Relaxed structures from a DFT study of HCHO adsorbed on hydroxylated monoclinic HfO2(-111), with 2.3 terminal OH and 2.3 bridging OH per nm²

They can include metastable forms and reference structures, such as a clean host or a free molecule. Learned potentials proposed many of the starting structures, and made any amorphous part.

A slab (CH14Hf36O79), relaxed in r2SCAN+rVV10 with the first 45 atoms held:
130
Lattice="11.8704 0 0 -4.9449 11.0328 0 0 0 28" pbc="T T F"
H 5.751 0.775 5.004
H 0.148 4.439 5
H 6.411 8.122 5.001
O 6.536 0.742 5.556
O 0.933 4.409 5.553
O 7.196 8.091 5.554
H 7.313 2.317 5.789
H 1.708 5.995 5.787
H -3.897 9.674 5.787
O 7.827 3.063 6.194
O 2.221 6.74 6.193
O -3.384 10.418 6.194
O 10.59 0.437 6.717
O 4.985 4.115 6.717
O -0.62 7.793 6.717
O 4.18 0.523 6.891
O -1.425 4.201 6.891
O 4.84 7.878 6.891
O 1.743 1.992 7.309
Hf 9.5 2.307 7.263
O 8.008 5.67 7.308
Hf 3.895 5.984 7.263
O 2.403 9.348 7.307
Hf -1.71 9.662 7.263
Hf 6.26 0.164 7.485
O 8.253 0.694 7.528
Hf 3.756 2.563 7.468
Hf 0.655 3.841 7.484
O 2.648 4.372 7.528
Hf -1.849 6.241 7.467
Hf 6.92 7.519 7.484
O -2.957 8.05 7.527
Hf 4.416 9.918 7.467
Hf 0.508 0.409 7.787
Hf 6.774 4.087 7.787
Hf 1.168 7.764 7.787
O 5.817 2.115 8.188
O 0.213 5.793 8.187
O 6.478 9.47 8.187
O -0.555 2.245 8.378
O 5.71 5.923 8.378
O 0.104 9.6 8.378
O 8.502 3.201 8.729
O 2.897 6.879 8.728
O -2.708 10.556 8.728
O 3.712 2.772 9.435
O -1.92 6.417 9.432
O 4.354 10.121 9.433
O 6.62 0.164 9.802
O 1.006 3.825 9.785
O 7.261 7.496 9.781
O 0.202 0.296 9.938
O 6.468 3.977 9.933
O 0.865 7.648 9.937
Hf 5.499 1.988 10.303
Hf -0.121 5.651 10.298
Hf 6.146 9.327 10.29
Hf 5.986 5.949 10.54
Hf 0.396 9.633 10.543
O 4.237 0.413 10.62
Hf -0.259 2.267 10.566
O -1.369 4.084 10.646
O 4.876 7.761 10.637
O 9.627 1.69 10.692
O 4.003 5.356 10.673
O -1.58 9.031 10.654
Hf -2.692 10.844 10.739
Hf 8.529 3.511 10.763
Hf 2.893 7.161 10.757
Hf 8.363 0.128 10.994
Hf 2.745 3.788 10.984
Hf -2.85 7.476 10.965
O 1.815 1.788 11.316
O 2.427 9.142 11.349
O 8.006 5.471 11.36
O 7.264 1.995 11.531
O 1.599 5.611 11.529
O -3.974 9.307 11.483
O 4.545 3.014 11.849
O -1.049 6.697 11.841
O 5.2 10.351 11.83
O -0.239 2.43 12.585
O 5.951 6.169 12.589
O 0.363 9.858 12.577
O 3.143 7.178 12.926
O -2.396 10.859 12.904
O 8.858 3.654 13.048
O -3.187 7.34 13.031
O 2.393 3.641 13.081
O 3.053 10.995 13.075
Hf 1.498 1.63 13.474
Hf 7.665 5.4 13.521
Hf 2.123 9.036 13.498
O 5.619 1.393 13.718
O 6.241 8.693 13.695
Hf 7.605 1.947 13.831
Hf 4.487 3.209 13.808
Hf 1.911 5.565 13.823
Hf -1.105 6.975 13.805
Hf -3.64 9.267 13.795
Hf 5.15 10.512 13.789
O -0.188 5.078 13.891
O 0.243 0.045 13.991
O 6.49 3.785 14.008
Hf 4.947 7.133 14.037
O 0.885 7.445 14.02
Hf -0.588 10.836 14.034
Hf -1.225 3.284 14.187
O 9.661 1.445 14.335
O 3.997 5.234 14.4
O -1.566 8.953 14.425
O 3.297 1.644 14.557
O 3.909 8.987 14.57
O -2.577 5.876 14.894
O 0.551 2.599 15.095
O 6.583 6.391 15.127
O 1.079 10.069 15.095
H 1.011 3.352 15.545
H 7.118 7.145 15.501
H 1.6 10.803 15.509
O 7.299 1.366 15.737
O 7.915 8.659 15.709
O 1.681 4.981 15.752
O 9.712 3.847 15.9
C 9.515 5.172 16.144
H 8.052 1.451 16.33
H 2.487 4.96 16.274
H -3.172 8.601 16.262
H -1.475 5.634 16.623
H 8.624 5.345 16.761

A slab (CH14Hf36O79), relaxed in r2SCAN+rVV10 with the first 45 atoms held:
130
Lattice="11.8704 0 0 -4.9449 11.0328 0 0 0 28" pbc="T T F"
H 5.751 0.775 5.004
H 0.148 4.439 5
H 6.411 8.122 5.001
O 6.536 0.742 5.556
O 0.933 4.409 5.553
O 7.196 8.091 5.554
H 7.313 2.317 5.789
H 1.708 5.995 5.787
H -3.897 9.674 5.787
O 7.827 3.063 6.194
O 2.221 6.74 6.193
O -3.384 10.418 6.194
O 10.59 0.437 6.717
O 4.985 4.115 6.717
O -0.62 7.793 6.717
O 4.18 0.523 6.891
O -1.425 4.201 6.891
O 4.84 7.878 6.891
O 1.743 1.992 7.309
Hf 9.5 2.307 7.263
O 8.008 5.67 7.308
Hf 3.895 5.984 7.263
O 2.403 9.348 7.307
Hf -1.71 9.662 7.263
Hf 6.26 0.164 7.485
O 8.253 0.694 7.528
Hf 3.756 2.563 7.468
Hf 0.655 3.841 7.484
O 2.648 4.372 7.528
Hf -1.849 6.241 7.467
Hf 6.92 7.519 7.484
O -2.957 8.05 7.527
Hf 4.416 9.918 7.467
Hf 0.508 0.409 7.787
Hf 6.774 4.087 7.787
Hf 1.168 7.764 7.787
O 5.817 2.115 8.188
O 0.213 5.793 8.187
O 6.478 9.47 8.187
O -0.555 2.245 8.378
O 5.71 5.923 8.378
O 0.104 9.6 8.378
O 8.502 3.201 8.729
O 2.897 6.879 8.728
O -2.708 10.556 8.728
O 3.701 2.773 9.431
O -1.918 6.447 9.441
O 4.366 10.115 9.435
O 6.614 0.153 9.787
O 1.005 3.834 9.786
O 7.278 7.503 9.797
O 0.206 0.284 9.948
O 6.466 3.98 9.936
O 0.873 7.658 9.941
Hf 5.489 1.983 10.296
Hf -0.135 5.672 10.321
Hf 6.163 9.322 10.299
Hf -0.264 2.277 10.537
Hf 5.996 5.96 10.538
Hf 0.394 9.633 10.543
O 4.223 0.416 10.612
O -1.378 4.086 10.614
O 4.884 7.768 10.631
O 9.628 1.682 10.668
O 4.008 5.363 10.672
O -1.583 9.035 10.684
Hf 8.516 3.502 10.751
Hf 2.901 7.17 10.757
Hf -2.696 10.839 10.752
Hf 8.367 0.124 10.975
Hf 2.742 3.8 10.974
Hf -2.819 7.442 11.035
O 1.774 1.8 11.331
O 8.013 5.477 11.361
O 2.443 9.156 11.351
O 7.241 1.964 11.499
O 1.611 5.629 11.534
O -3.959 9.27 11.54
O 4.525 3.01 11.84
O 5.215 10.36 11.843
O -1.045 6.687 11.87
O -0.279 2.494 12.573
O 5.96 6.181 12.588
O 0.39 9.898 12.567
O 8.826 3.554 12.899
O 3.185 7.202 12.924
O -2.417 10.915 12.9
O 2.384 3.66 13.078
O 3.089 11.031 13.075
O -3.139 7.252 13.186
Hf 1.479 1.669 13.488
Hf 7.673 5.343 13.512
Hf 2.157 9.076 13.497
O 5.608 1.425 13.706
O 6.25 8.728 13.727
Hf 7.594 1.953 13.796
Hf 4.47 3.229 13.797
Hf 1.933 5.592 13.809
Hf -3.631 9.284 13.813
Hf 5.161 10.556 13.803
O -0.167 5.111 13.869
Hf -1.024 7.083 13.933
O 0.247 0.076 14.021
O 6.466 3.779 13.965
Hf 4.982 7.144 14.04
O 0.956 7.491 14.035
Hf -0.59 10.88 14.011
Hf -1.25 3.372 14.076
O 9.658 1.527 14.411
O 4.01 5.251 14.405
O -1.546 9.054 14.375
O 3.271 1.682 14.563
O 3.929 9.028 14.575
O 9.164 4.732 14.99
O 0.448 2.674 15.099
O 6.664 6.398 15.102
O 1.084 10.11 15.073
H 0.954 3.437 15.498
H 7.181 7.184 15.461
H 1.591 10.852 15.493
O 7.285 1.393 15.721
O 1.683 4.949 15.722
O 7.987 8.629 15.711
O -1.708 6.638 15.764
C -2.229 5.44 16.147
H -3.06 8.362 16.14
H 8.06 1.365 16.287
H 2.481 4.906 16.256
H -1.458 4.809 16.631
H 8.797 5.566 16.836
